Relaxed surfaces of ScBi2Y2Te (P63/mmc)

Miller indices refer to the conventional cell with roughly a = 4.3 Å, c = 21.7 Å. A slab's termination, or an adsorbate's site, needn't be the most stable one. Unless it was free, the lattice is the bulk crystal's, which may come from another functional.

A (10-10) slab (12 Bi, 6 Sc, 6 Te and 12 Y atoms), relaxed in r2SCAN with the first 20 atoms held:
36
Lattice="4.3698 0 0 0 21.4714 0 0 0 30.4374" pbc="T T F"
Bi 0 1.649 12.696
Bi 0 9.087 12.696
Y 0 14.151 12.696
Y 0 18.056 12.696
Y 2.185 3.415 13.957
Y 2.185 7.32 13.957
Bi 2.185 12.385 13.957
Bi 2.185 19.823 13.957
Sc 0 0 15.219
Te 0 5.368 15.219
Sc 0 10.736 15.219
Te 0 16.104 15.219
Bi 2.185 1.649 16.48
Bi 2.185 9.087 16.48
Y 2.185 14.151 16.48
Y 2.185 18.056 16.48
Y 0 3.415 17.742
Y 0 7.32 17.742
Bi 0 12.385 17.742
Bi 0 19.823 17.742
Te 0 16.104 7.828
Y 2.185 14.257 9.149
Y 2.185 17.95 9.149
Bi 0 12.263 10.04
Bi 0 19.945 10.04
Sc 2.185 10.829 11.579
Te 2.185 16.104 11.559
Sc 2.185 21.378 11.579
Sc 2.185 0.093 18.859
Te 2.185 5.368 18.878
Sc 2.185 10.642 18.859
Bi 0 1.527 20.397
Bi 0 9.209 20.397
Y 2.185 3.521 21.288
Y 2.185 7.215 21.288
Te 0 5.368 22.61

A (10-11) slab (12 Bi, 6 Sc, 6 Te and 12 Y atoms), relaxed in r2SCAN with the first 21 atoms held:
36
Lattice="4.3698 0 0 2.1849 21.8024 0 0 0 30.4899" pbc="T T F"
Bi 2.185 0.091 12.256
Sc 4.37 9.259 12.591
Bi 2.185 18.427 12.926
Bi 2.185 7.416 13.547
Te 4.37 14.545 13.523
Y 4.37 1.612 13.805
Y 2.185 12.404 14.426
Y 4.37 5.457 14.483
Sc 4.37 19.832 14.454
Y 2.185 16.249 15.104
Te 2.185 3.316 15.386
Bi 4.37 10.445 15.362
Bi 2.185 21.237 15.983
Sc 2.185 8.602 16.318
Bi 4.37 17.77 16.653
Te 2.185 13.889 17.25
Bi 4.37 6.759 17.274
Y 2.185 0.955 17.532
Y 2.185 4.801 18.21
Y 4.37 11.747 18.153
Sc 2.185 19.175 18.181
Y 2.185 17.648 8.383
Bi 4.37 19.545 8.99
Te 2.185 15.03 9.802
Y 4.37 13.039 10.92
Sc 2.185 20.405 10.892
Y 4.37 16.94 11.257
Bi 2.185 10.961 11.432
Te 4.37 2.676 18.996
Bi 2.185 9.874 19.308
Sc 4.37 7.891 19.905
Bi 4.37 20.419 19.852
Y 4.37 0.439 21.059
Bi 2.185 6.19 21.154
Y 4.37 4.078 21.688
Te 2.185 2.023 22.673

A (10-12) slab (12 Bi, 6 Sc, 6 Te and 12 Y atoms), relaxed in r2SCAN with the first 18 atoms held:
36
Lattice="4.3698 0 0 0 22.7664 0 0 0 29.468" pbc="T T F"
Y 0 3.549 12.409
Te 2.185 1.288 12.949
Te 0 12.671 12.949
Bi 0 20.128 12.903
Bi 2.185 16.598 12.996
Y 2.185 10.411 13.49
Bi 0 8.325 14.092
Sc 2.185 6.351 14.734
Sc 0 17.734 14.734
Y 2.185 21.374 14.68
Y 2.185 14.093 14.788
Bi 0 4.376 15.376
Y 2.185 2.291 15.978
Te 0 0.03 16.519
Te 2.185 11.413 16.519
Bi 2.185 18.87 16.472
Bi 0 15.34 16.565
Y 0 9.153 17.059
Y 2.185 16.562 8.403
Bi 0 18.334 9.31
Te 2.185 13.742 9.363
Y 0 11.583 10.146
Bi 2.185 9.456 10.361
Y 0 15.385 11.125
Sc 0 7.583 11.325
Sc 2.185 18.892 11.33
Bi 2.185 5.561 11.574
Bi 2.185 7.14 17.894
Sc 0 5.118 18.143
Sc 2.185 16.576 18.138
Y 0 20.083 18.343
Bi 2.185 3.246 19.107
Y 0 1.118 19.322
Te 2.185 21.726 20.105
Bi 0 17.134 20.158
Y 2.185 18.905 21.065

A (20-21) slab (24 Bi, 12 Sc, 12 Te and 24 Y atoms), relaxed in r2SCAN with the first 47 atoms held:
72
Lattice="4.3698 0 0 2.1849 43.1093 0 0 0 31.3214" pbc="T T F"
Sc 2.185 21.056 11.891
Bi 4.37 8.609 12.06
Bi 4.37 40.913 12.375
Y 4.37 13.654 12.505
Y 2.185 2.849 12.819
Y 4.37 17.543 12.848
Sc 2.185 31.751 12.833
Y 2.185 6.738 13.162
Bi 4.37 22.588 13.292
Te 2.185 37.098 13.305
Bi 2.185 11.783 13.606
Sc 2.185 42.445 13.776
Bi 4.37 29.997 13.945
Te 4.37 4.683 14.247
Bi 2.185 19.192 14.259
Y 4.37 35.042 14.39
Sc 4.37 10.03 14.718
Y 2.185 24.237 14.704
Y 4.37 38.932 14.733
Y 2.185 28.127 15.047
Bi 2.185 0.867 15.177
Te 4.37 15.377 15.189
Bi 2.185 33.172 15.491
Sc 4.37 20.724 15.661
Bi 2.185 8.277 15.83
Te 4.37 26.071 16.132
Bi 2.185 40.581 16.144
Y 2.185 13.321 16.275
Y 4.37 2.516 16.589
Y 2.185 17.211 16.617
Sc 4.37 31.418 16.603
Y 4.37 6.406 16.932
Bi 2.185 22.256 17.062
Te 4.37 36.766 17.074
Bi 4.37 11.451 17.376
Sc 4.37 42.113 17.546
Bi 2.185 29.665 17.715
Te 2.185 4.351 18.017
Bi 4.37 18.86 18.029
Y 2.185 34.71 18.16
Sc 2.185 9.698 18.488
Y 4.37 23.905 18.474
Y 2.185 38.6 18.502
Y 4.37 27.795 18.816
Bi 4.37 0.535 18.947
Bi 4.37 32.839 19.261
Sc 2.185 20.392 19.43
Te 4.37 16.027 7.821
Y 2.185 14.07 8.981
Y 2.185 17.75 9.294
Te 4.37 37.38 9.583
Bi 4.37 12.006 9.691
Bi 4.37 19.677 10.33
Sc 4.37 42.83 10.35
Y 2.185 35.438 10.792
Y 2.185 39.171 10.913
Bi 4.37 1.429 11.149
Sc 2.185 10.445 11.098
Te 2.185 15.703 11.539
Bi 4.37 33.383 11.533
Bi 4.37 8.071 19.794
Te 2.185 25.745 19.783
Bi 4.37 40.239 19.901
Y 2.185 2.28 20.206
Sc 2.185 31.002 20.225
Y 2.185 6.011 20.528
Bi 4.37 21.772 20.991
Bi 4.37 29.444 21.628
Te 4.37 4.04 21.664
Y 2.185 23.698 22.027
Y 2.185 27.381 22.34
Te 4.37 25.423 23.497
